Relaxed structures: F-43m GaAs(110) on F-43m CdS(110)

1 cell of GaAs(110) on 1 of CdS(110), with [1-10] along [1-10]; the film is strained by +3.8% and +3.8% in the plane and −1.7% along its normal. The learned potential PET-MAD placed the film on the substrate, for up to three pairs of terminations. DFT then relaxed up to 6 Å on each side of the interface, with the rest of the substrate held and the rest of the film rigid, and the same atoms of each slab alone.

The interface (12 As, 11 Cd, 12 Ga and 11 S atoms), relaxed in r2SCAN+rVV10:
46
Lattice="4.1451 0 0 0 5.862 0 0 0 57.6" pbc="T T F"
S 2.08 1.59 6.501
Cd 0.007 0.443 7.15
Cd 2.078 2.965 8.598
S 0.005 4.418 8.767
S 2.076 1.511 10.739
Cd 0.003 0.048 10.833
Cd 2.072 2.931 12.843
S 0 4.396 12.843
Cd 0 0 14.916
S 2.072 1.466 14.916
Cd 2.072 2.931 16.988
S 0 4.396 16.988
Cd 0 0 19.061
S 2.072 1.466 19.061
Cd 2.072 2.931 21.133
S 0 4.396 21.133
Cd 4.144 0.02 23.181
S 2.072 1.475 23.212
S 4.144 4.397 25.228
Cd 2.071 2.944 25.287
S 2.07 1.424 27.355
Cd 4.142 5.741 27.391
As 4.142 4.01 29.335
Ga 2.07 2.643 29.365
As 2.07 1.052 31.255
Ga 4.142 5.484 31.291
Ga 2.067 2.559 33.228
As 4.14 3.991 33.251
As 2.065 1.068 35.203
Ga 4.137 5.495 35.203
Ga 2.064 2.564 37.167
As 4.138 3.999 37.167
As 2.065 1.068 39.131
Ga 4.137 5.495 39.131
Ga 2.064 2.564 41.096
As 4.138 3.999 41.095
As 2.065 1.068 43.059
Ga 4.137 5.495 43.06
Ga 2.064 2.564 45.024
As 4.138 3.999 45.024
As 2.067 1.09 46.998
Ga 4.14 5.505 46.979
Ga 2.07 2.555 49.025
As 4.142 3.981 48.953
Ga 4.137 0.038 50.458
As 2.066 1.215 51.106

The strained slab of F-43m GaAs(110) alone (12 As and 12 Ga atoms), relaxed in r2SCAN+rVV10:
24
Lattice="4.1451 0 0 0 5.862 0 0 0 35.84" pbc="T T F"
As 4.135 4.142 6.928
Ga 2.061 2.965 7.576
Ga 4.139 5.482 9.008
As 2.066 1.046 9.08
As 4.136 4.017 11.035
Ga 2.063 2.57 11.054
As 2.062 1.064 13.009
Ga 4.133 5.491 13.009
Ga 2.061 2.56 14.974
As 4.134 3.995 14.973
As 2.062 1.064 16.938
Ga 4.133 5.491 16.938
Ga 2.061 2.56 18.902
As 4.134 3.995 18.902
As 2.062 1.064 20.866
Ga 4.133 5.491 20.866
Ga 2.061 2.56 22.831
As 4.134 3.995 22.83
As 2.064 1.086 24.805
Ga 4.136 5.501 24.786
Ga 2.067 2.551 26.831
As 4.138 3.977 26.76
Ga 4.133 0.034 28.264
As 2.062 1.211 28.913
